Relaxed structures from a DFT study of Sn on Si's site at the Frank partial of interstitial type in Si (Fd-3m)

They can include metastable forms and reference structures, such as a clean host or a free molecule. Learned potentials proposed many of the starting structures, and made any amorphous part.

The defect in the dipole's cell (Si623Sn), relaxed in r2SCAN:
624
Lattice="20.0514 -20.3168 -0.0005 20.2121 20.3168 -0.0013 0 0 15.3992" pbc="T T T"
Si 25.357 -12.392 0.02
Si 18.643 -9.763 0.018
Si 14.117 -9.161 0.003
Si 20.89 -9.017 0.038
Si 14.131 -6.77 0.042
Si 25.557 6.797 0.039
Si 18.796 9.021 0.038
Si 25.575 9.188 0.001
Si 21.044 9.772 0.016
Si 14.337 12.4 0.02
Si 25.371 -10.049 0.057
Si 27.656 -9.52 0.102
Si 27.653 -7.138 0.117
Si 20.91 -6.669 0.078
Si 29.919 -6.561 0.131
Si 23.186 -5.987 0.098
Si 16.365 -5.899 0.066
Si 23.222 -3.617 0.136
Si 16.377 -3.519 0.116
Si 11.797 -2.812 0.119
Si 18.655 -2.739 0.126
Si 21.029 2.75 0.125
Si 27.905 3.014 0.099
Si 23.306 3.536 0.113
Si 16.448 3.604 0.138
Si 23.324 5.917 0.064
Si 16.492 5.98 0.098
Si 9.776 6.562 0.131
Si 18.771 6.67 0.077
Si 12.04 7.143 0.118
Si 12.037 9.524 0.102
Si 14.321 10.056 0.058
Si 29.943 -4.166 0.177
Si 25.502 -2.92 0.159
Si 18.701 -0.366 0.189
Si 20.974 0.377 0.188
Si 14.162 2.894 0.166
Si 9.757 4.166 0.176
Si 25.361 -0.522 0.257
Si 14.17 0.473 0.278
Si 11.911 -0.295 0.423
Sn 27.784 0.352 0.462
Si 8.302 -1.338 1.473
Si 31.377 1.333 1.473
Si 6.015 -1.134 1.598
Si 33.669 1.145 1.599
Si 35.86 -1.948 1.739
Si 33.754 -1.117 1.661
Si 5.955 1.127 1.656
Si 3.846 1.957 1.739
Si 37.816 1.979 1.734
Si 22.092 18.351 1.732
Si 19.751 -19.147 1.751
Si 17.562 -15.996 1.837
Si 6.385 -4.765 1.84
Si 8.503 -3.633 1.839
Si 31.19 3.639 1.835
Si 33.307 4.778 1.842
Si 22.131 16.01 1.835
Si 19.946 19.159 1.75
Si 24.119 -16.06 1.869
Si 19.756 -15.204 1.855
Si 26.442 -13.251 1.944
Si 13.079 -13.211 1.868
Si 19.753 -12.873 1.898
Si 15.262 -12.234 1.888
Si 21.987 -12.145 1.919
Si 15.27 -9.876 1.926
Si 10.807 -9.571 1.892
Si 17.498 -9.02 1.946
Si 10.853 -7.193 1.888
Si 33.335 -4.734 1.9
Si 35.629 -4.247 1.87
Si 6.362 4.741 1.897
Si 28.837 7.224 1.891
Si 22.192 9.034 1.945
Si 28.883 9.601 1.893
Si 24.419 9.895 1.924
Si 17.705 12.155 1.919
Si 24.428 12.251 1.887
Si 19.939 12.885 1.897
Si 26.612 13.226 1.866
Si 13.253 13.257 1.945
Si 19.938 15.216 1.854
Si 28.739 -10.44 2.03
Si 22.008 -9.81 1.96
Si 24.283 -9.184 1.985
Si 31.003 -7.496 2.041
Si 24.304 -6.821 2.02
Si 17.513 -6.659 1.988
Si 26.585 -6.203 2.045
Si 12.974 -6.031 1.971
Si 19.774 -5.885 2.007
Si 12.963 -3.595 2.034
Si 19.805 -3.521 2.048
Si 15.223 -2.737 2.049
Si 24.466 2.751 2.04
Si 19.878 3.53 2.047
Si 26.72 3.654 2.043
Si 19.913 5.894 2.005
Si 26.705 6.079 1.982
Si 13.107 6.208 2.046
Si 22.174 6.672 1.986
Si 15.386 6.827 2.02
Si 8.693 7.498 2.041
Si 15.409 9.191 1.985
Si 17.683 9.819 1.96
Si 10.955 10.442 2.031
Si 26.619 -3.794 2.083
Si 22.091 -2.79 2.067
Si 22.093 -0.411 2.134
Si 17.563 0.422 2.123
Si 17.591 2.798 2.066
Si 10.791 3.157 2.135
Si 13.069 3.801 2.081
Si 28.911 -3.191 2.16
Si 15.298 -0.341 2.175
Si 24.351 0.35 2.183
Si 10.876 0.72 2.423
Si 28.893 -0.791 2.568
Si 8.827 -0.068 3.335
Si 30.919 0.079 3.372
Si 5.038 -1.925 3.544
Si 34.654 1.936 3.546
Si 32.574 -1.592 3.59
Si 2.884 -1.157 3.647
Si 36.81 1.17 3.647
Si 7.155 1.597 3.575
Si 20.762 -18.342 3.68
Si 36.852 -1.143 3.666
Si 2.848 1.156 3.663
Si 18.937 18.355 3.681
Si 20.833 -16 3.775
Si 23.049 -15.262 3.797
Si 16.468 -15.23 3.768
Si 16.43 -12.908 3.809
Si 23.078 -12.949 3.841
Si 18.642 -12.1 3.826
Si 11.953 -10.233 3.817
Si 9.705 -6.539 3.803
Si 5.182 -4.214 3.756
Si 9.726 -4.149 3.788
Si 32.253 -3.875 3.823
Si 7.445 3.882 3.819
Si 29.97 4.165 3.783
Si 34.512 4.227 3.756
Si 29.988 6.557 3.801
Si 32.122 7.719 3.796
Si 27.736 10.256 3.818
Si 21.05 12.113 3.825
Si 27.781 12.619 3.796
Si 23.261 12.924 3.808
Si 16.616 12.958 3.841
Si 23.226 15.245 3.766
Si 16.647 15.272 3.798
Si 18.863 16.013 3.775
Si 25.357 -12.392 3.87
Si 25.372 -10.049 3.908
Si 18.646 -9.76 3.868
Si 14.113 -9.166 3.853
Si 20.895 -9.011 3.888
Si 14.13 -6.774 3.892
Si 20.919 -6.66 3.927
Si 23.198 -5.972 3.948
Si 16.364 -5.9 3.917
Si 23.323 5.915 3.915
Si 16.492 5.98 3.948
Si 18.771 6.67 3.927
Si 25.551 6.808 3.9
Si 18.796 9.021 3.888
Si 25.572 9.195 3.857
Si 21.044 9.773 3.867
Si 14.322 10.056 3.908
Si 14.337 12.399 3.871
Si 27.656 -9.52 3.951
Si 27.655 -7.138 3.968
Si 29.925 -6.573 3.989
Si 29.945 -4.185 4.042
Si 23.238 -3.596 3.987
Si 16.376 -3.52 3.967
Si 25.525 -2.888 4.016
Si 11.796 -2.812 3.969
Si 18.653 -2.74 3.978
Si 18.694 -0.367 4.045
Si 20.963 0.378 4.048
Si 21.031 2.75 3.976
Si 27.898 2.829 3.962
Si 14.162 2.894 4.016
Si 23.312 3.532 3.962
Si 16.448 3.604 3.988
Si 9.757 4.165 4.025
Si 9.776 6.562 3.981
Si 12.04 7.142 3.968
Si 12.038 9.523 3.952
Si 25.518 -0.467 4.12
Si 14.17 0.473 4.128
Si 11.911 -0.295 4.273
Si 27.781 0.3 4.309
Si 8.302 -1.338 5.322
Si 31.414 1.354 5.345
Si 6.015 -1.134 5.447
Si 33.758 -1.116 5.523
Si 5.955 1.127 5.505
Si 33.698 1.146 5.461
Si 19.75 -19.146 5.601
Si 35.864 -1.949 5.597
Si 3.846 1.957 5.589
Si 37.815 1.979 5.583
Si 22.092 18.352 5.582
Si 19.946 19.16 5.602
Si 24.119 -16.06 5.719
Si 17.563 -15.996 5.687
Si 19.757 -15.203 5.705
Si 13.08 -13.209 5.717
Si 19.754 -12.872 5.747
Si 15.263 -12.232 5.738
Si 10.806 -9.575 5.741
Si 10.853 -7.196 5.737
Si 6.385 -4.765 5.691
Si 33.336 -4.734 5.75
Si 35.631 -4.248 5.722
Si 8.503 -3.633 5.689
Si 31.192 3.651 5.687
Si 6.362 4.74 5.747
Si 33.31 4.782 5.691
Si 28.838 7.213 5.735
Si 28.884 9.593 5.739
Si 24.427 12.254 5.739
Si 19.939 12.885 5.746
Si 26.611 13.227 5.717
Si 19.938 15.216 5.704
Si 22.131 16.011 5.685
Si 26.442 -13.251 5.794
Si 21.988 -12.144 5.769
Si 15.271 -9.875 5.775
Si 22.009 -9.808 5.81
Si 24.285 -9.181 5.834
Si 17.499 -9.019 5.796
Si 17.515 -6.657 5.837
Si 12.974 -6.033 5.82
Si 26.715 6.051 5.817
Si 22.173 6.671 5.836
Si 22.191 9.033 5.795
Si 15.409 9.19 5.835
Si 17.683 9.819 5.81
Si 24.416 9.899 5.777
Si 17.705 12.154 5.769
Si 13.254 13.257 5.796
Si 28.74 -10.44 5.88
Si 31.005 -7.502 5.896
Si 24.307 -6.818 5.869
Si 26.588 -6.2 5.895
Si 19.777 -5.882 5.856
Si 26.625 -3.792 5.931
Si 12.963 -3.596 5.884
Si 19.808 -3.519 5.897
Si 22.096 -2.788 5.915
Si 15.222 -2.737 5.899
Si 24.467 2.749 5.894
Si 17.591 2.798 5.916
Si 19.879 3.531 5.897
Si 26.728 3.61 5.878
Si 13.068 3.8 5.931
Si 19.912 5.894 5.856
Si 13.107 6.207 5.896
Si 15.386 6.827 5.87
Si 8.693 7.497 5.891
Si 10.957 10.438 5.883
Si 28.904 -3.148 5.987
Si 22.12 -0.41 5.97
Si 15.295 -0.341 6.027
Si 17.559 0.422 5.976
Si 24.389 0.352 6.018
Si 10.79 3.157 5.985
Si 28.817 -0.704 6.295
Si 10.875 0.72 6.272
Si 8.826 -0.068 7.184
Si 30.871 0.082 7.197
Si 5.039 -1.924 7.394
Si 32.542 -1.587 7.432
Si 7.154 1.597 7.425
Si 34.667 1.94 7.406
Si 20.763 -18.342 7.53
Si 2.885 -1.157 7.497
Si 36.855 -1.143 7.521
Si 2.848 1.156 7.513
Si 36.819 1.17 7.502
Si 18.939 18.354 7.533
Si 20.834 -16 7.625
Si 23.05 -15.261 7.646
Si 16.469 -15.228 7.618
Si 5.182 -4.213 7.606
Si 9.725 -4.15 7.637
Si 29.967 4.166 7.635
Si 34.514 4.23 7.607
Si 32.121 7.719 7.645
Si 27.782 12.615 7.644
Si 23.225 15.247 7.616
Si 16.648 15.272 7.649
Si 18.864 16.012 7.625
Si 16.431 -12.906 7.658
Si 23.078 -12.948 7.691
Si 25.358 -12.391 7.719
Si 18.643 -12.099 7.676
Si 11.953 -10.233 7.666
Si 18.648 -9.758 7.717
Si 14.113 -9.166 7.703
Si 20.896 -9.009 7.738
Si 14.131 -6.774 7.741
Si 9.705 -6.54 7.652
Si 32.251 -3.873 7.67
Si 7.445 3.882 7.669
Si 29.986 6.558 7.651
Si 25.559 6.79 7.739
Si 18.795 9.021 7.738
Si 25.576 9.184 7.701
Si 21.043 9.773 7.716
Si 27.737 10.251 7.665
Si 21.049 12.113 7.675
Si 14.338 12.399 7.721
Si 23.259 12.927 7.657
Si 16.617 12.958 7.692
Si 25.372 -10.048 7.757
Si 27.657 -9.52 7.801
Si 27.655 -7.137 7.816
Si 20.92 -6.658 7.777
Si 29.919 -6.558 7.829
Si 23.199 -5.97 7.797
Si 16.365 -5.9 7.766
Si 23.242 -3.594 7.837
Si 16.378 -3.52 7.816
Si 11.796 -2.812 7.819
Si 18.655 -2.739 7.826
Si 21.033 2.75 7.825
Si 27.894 2.829 7.816
Si 23.313 3.531 7.813
Si 16.447 3.605 7.837
Si 23.326 5.913 7.763
Si 16.492 5.98 7.798
Si 9.776 6.561 7.83
Si 18.77 6.671 7.777
Si 12.041 7.139 7.818
Si 12.039 9.519 7.802
Si 14.322 10.055 7.758
Si 29.938 -4.16 7.875
Si 25.529 -2.884 7.864
Si 18.705 -0.366 7.889
Si 20.982 0.378 7.888
Si 14.161 2.894 7.865
Si 9.757 4.165 7.875
Si 25.517 -0.461 7.974
Si 14.166 0.473 7.978
Si 11.909 -0.295 8.123
Si 27.777 0.309 8.131
Si 8.302 -1.338 9.172
Si 31.396 1.353 9.179
Si 6.015 -1.134 9.297
Si 33.683 1.147 9.304
Si 35.848 -1.946 9.442
Si 33.738 -1.115 9.364
Si 5.955 1.127 9.355
Si 3.846 1.957 9.439
Si 37.822 1.981 9.436
Si 22.095 18.351 9.433
Si 19.755 -19.146 9.452
Si 17.565 -15.994 9.536
Si 6.385 -4.765 9.539
Si 8.503 -3.633 9.539
Si 31.191 3.651 9.536
Si 33.309 4.783 9.54
Si 22.132 16.011 9.536
Si 19.95 19.16 9.452
Si 24.119 -16.06 9.569
Si 19.759 -15.202 9.554
Si 26.442 -13.251 9.643
Si 13.08 -13.208 9.566
Si 19.755 -12.871 9.597
Si 15.263 -12.232 9.587
Si 21.989 -12.144 9.618
Si 15.271 -9.875 9.624
Si 10.806 -9.574 9.59
Si 17.499 -9.019 9.645
Si 10.853 -7.195 9.586
Si 33.334 -4.732 9.598
Si 35.628 -4.246 9.57
Si 6.362 4.74 9.597
Si 28.837 7.215 9.585
Si 22.191 9.034 9.643
Si 28.884 9.594 9.588
Si 24.417 9.898 9.619
Si 17.706 12.154 9.619
Si 24.427 12.253 9.583
Si 19.939 12.885 9.597
Si 26.611 13.227 9.564
Si 13.253 13.258 9.644
Si 19.939 15.216 9.554
Si 28.74 -10.441 9.729
Si 22.009 -9.808 9.659
Si 24.284 -9.182 9.684
Si 31.003 -7.502 9.734
Si 24.306 -6.818 9.719
Si 17.515 -6.657 9.686
Si 26.587 -6.201 9.744
Si 12.974 -6.032 9.669
Si 19.777 -5.883 9.705
Si 12.963 -3.595 9.733
Si 19.808 -3.519 9.746
Si 15.222 -2.737 9.747
Si 24.467 2.749 9.746
Si 19.879 3.531 9.745
Si 26.728 3.61 9.732
Si 19.912 5.894 9.704
Si 26.716 6.051 9.668
Si 13.107 6.207 9.747
Si 22.173 6.671 9.683
Si 15.386 6.827 9.72
Si 8.693 7.497 9.74
Si 15.409 9.19 9.685
Si 17.683 9.819 9.66
Si 10.956 10.439 9.728
Si 26.625 -3.793 9.778
Si 28.905 -3.151 9.833
Si 22.097 -2.788 9.764
Si 22.12 -0.411 9.821
Si 17.56 0.422 9.818
Si 17.591 2.798 9.764
Si 10.79 3.157 9.835
Si 13.068 3.8 9.781
Si 15.296 -0.341 9.873
Si 24.388 0.352 9.873
Si 28.82 -0.706 10.111
Si 10.875 0.719 10.123
Si 8.826 -0.068 11.035
Si 30.864 0.088 11.043
Si 5.04 -1.925 11.245
Si 34.661 1.941 11.248
Si 32.533 -1.584 11.282
Si 2.886 -1.157 11.348
Si 36.814 1.171 11.347
Si 7.154 1.597 11.275
Si 20.764 -18.342 11.382
Si 36.851 -1.143 11.363
Si 2.849 1.156 11.364
Si 18.936 18.355 11.379
Si 20.833 -16 11.475
Si 23.049 -15.262 11.497
Si 16.47 -15.227 11.466
Si 16.431 -12.906 11.508
Si 23.078 -12.949 11.54
Si 18.643 -12.099 11.525
Si 11.953 -10.231 11.516
Si 9.705 -6.539 11.501
Si 5.183 -4.214 11.456
Si 9.726 -4.149 11.486
Si 32.25 -3.873 11.519
Si 7.445 3.882 11.519
Si 29.969 4.172 11.484
Si 34.516 4.231 11.453
Si 29.988 6.562 11.499
Si 32.123 7.722 11.494
Si 25.573 9.194 11.545
Si 27.737 10.256 11.512
Si 21.05 12.113 11.525
Si 27.782 12.619 11.493
Si 23.261 12.923 11.507
Si 16.615 12.959 11.541
Si 23.227 15.244 11.466
Si 16.646 15.273 11.497
Si 18.862 16.013 11.474
Si 25.357 -12.393 11.569
Si 25.371 -10.051 11.606
Si 18.647 -9.759 11.567
Si 27.655 -9.523 11.65
Si 14.114 -9.165 11.552
Si 20.895 -9.011 11.587
Si 14.13 -6.773 11.591
Si 20.918 -6.66 11.626
Si 23.198 -5.973 11.647
Si 16.364 -5.9 11.615
Si 23.323 5.916 11.612
Si 16.492 5.98 11.648
Si 18.771 6.67 11.626
Si 25.552 6.807 11.579
Si 18.796 9.021 11.588
Si 21.044 9.772 11.566
Si 14.321 10.056 11.607
Si 14.337 12.399 11.569
Si 27.652 -7.142 11.665
Si 29.92 -6.574 11.671
Si 29.942 -4.186 11.711
Si 23.239 -3.596 11.685
Si 16.376 -3.52 11.665
Si 25.527 -2.889 11.712
Si 11.796 -2.812 11.668
Si 18.653 -2.74 11.674
Si 18.694 -0.367 11.734
Si 20.963 0.377 11.728
Si 21.03 2.751 11.673
Si 27.899 2.83 11.668
Si 14.162 2.894 11.715
Si 23.309 3.534 11.662
Si 16.448 3.604 11.687
Si 9.757 4.165 11.725
Si 9.776 6.562 11.68
Si 12.04 7.142 11.668
Si 12.037 9.524 11.651
Si 25.519 -0.466 11.825
Si 14.17 0.473 11.827
Si 11.911 -0.295 11.973
Si 27.787 0.295 11.956
Si 8.302 -1.338 13.022
Si 31.397 1.366 13.026
Si 6.016 -1.135 13.147
Si 33.743 -1.112 13.206
Si 5.956 1.127 13.206
Si 33.683 1.151 13.15
Si 19.751 -19.146 13.301
Si 35.852 -1.945 13.288
Si 3.847 1.957 13.29
Si 37.816 1.98 13.284
Si 22.093 18.351 13.282
Si 19.947 19.16 13.299
Si 24.119 -16.06 13.419
Si 17.562 -15.996 13.386
Si 19.756 -15.204 13.404
Si 13.083 -13.203 13.415
Si 19.753 -12.873 13.447
Si 15.265 -12.23 13.436
Si 10.807 -9.571 13.439
Si 10.853 -7.193 13.436
Si 6.386 -4.766 13.39
Si 33.333 -4.734 13.446
Si 35.628 -4.245 13.419
Si 8.503 -3.634 13.389
Si 31.199 3.664 13.383
Si 6.362 4.741 13.447
Si 33.316 4.788 13.387
Si 28.838 7.224 13.431
Si 28.883 9.6 13.436
Si 24.429 12.251 13.435
Si 19.939 12.885 13.446
Si 26.612 13.226 13.415
Si 19.938 15.216 13.403
Si 22.132 16.01 13.385
Si 26.441 -13.251 13.493
Si 21.987 -12.146 13.468
Si 15.271 -9.873 13.474
Si 22.006 -9.812 13.509
Si 24.281 -9.186 13.533
Si 17.499 -9.019 13.495
Si 17.513 -6.658 13.536
Si 12.974 -6.031 13.519
Si 26.706 6.078 13.502
Si 22.174 6.672 13.534
Si 22.192 9.034 13.494
Si 15.409 9.19 13.534
Si 17.683 9.819 13.51
Si 24.419 9.895 13.472
Si 17.705 12.155 13.468
Si 13.252 13.257 13.493
Si 28.739 -10.44 13.579
Si 31.001 -7.496 13.588
Si 24.301 -6.825 13.569
Si 26.582 -6.209 13.593
Si 19.775 -5.885 13.554
Si 26.62 -3.803 13.624
Si 12.963 -3.595 13.583
Si 19.805 -3.521 13.595
Si 22.091 -2.792 13.612
Si 15.223 -2.737 13.598
Si 17.591 2.798 13.615
Si 24.461 2.753 13.596
Si 19.878 3.53 13.595
Si 26.713 3.655 13.555
Si 13.069 3.801 13.631
Si 19.912 5.894 13.554
Si 13.107 6.208 13.596
Si 15.386 6.827 13.57
Si 8.693 7.498 13.59
Si 10.955 10.443 13.58
Si 28.91 -3.196 13.663
Si 22.092 -0.413 13.655
Si 15.298 -0.341 13.724
Si 17.563 0.422 13.67
Si 24.345 0.351 13.696
Si 10.79 3.157 13.684
Si 28.9 -0.79 13.85
Si 10.876 0.72 13.972
Si 8.827 -0.068 14.885
Si 30.883 0.056 14.861
Si 5.039 -1.925 15.094
Si 32.557 -1.595 15.131
Si 7.155 1.597 15.125
Si 34.655 1.938 15.1
Si 20.762 -18.342 15.23
Si 2.885 -1.157 15.197
Si 36.851 -1.143 15.211
Si 2.848 1.156 15.213
Si 36.81 1.17 15.199
Si 18.936 18.355 15.228
Si 20.832 -16 15.325
Si 23.049 -15.262 15.346
Si 16.467 -15.23 15.317
Si 5.182 -4.214 15.306
Si 9.726 -4.149 15.337
Si 29.999 4.227 15.332
Si 34.511 4.229 15.306
Si 32.132 7.736 15.345
Si 27.782 12.617 15.344
Si 23.226 15.244 15.315
Si 16.646 15.273 15.347
Si 18.862 16.013 15.324
Si 16.429 -12.909 15.358
Si 23.078 -12.949 15.39
Si 18.641 -12.102 15.376
Si 11.957 -10.222 15.366
Si 9.705 -6.539 15.352
Si 32.254 -3.879 15.369
Si 7.445 3.882 15.368
Si 29.998 6.598 15.352
Si 27.738 10.253 15.365
Si 21.05 12.113 15.375
Si 23.261 12.923 15.357
Si 16.615 12.959 15.39
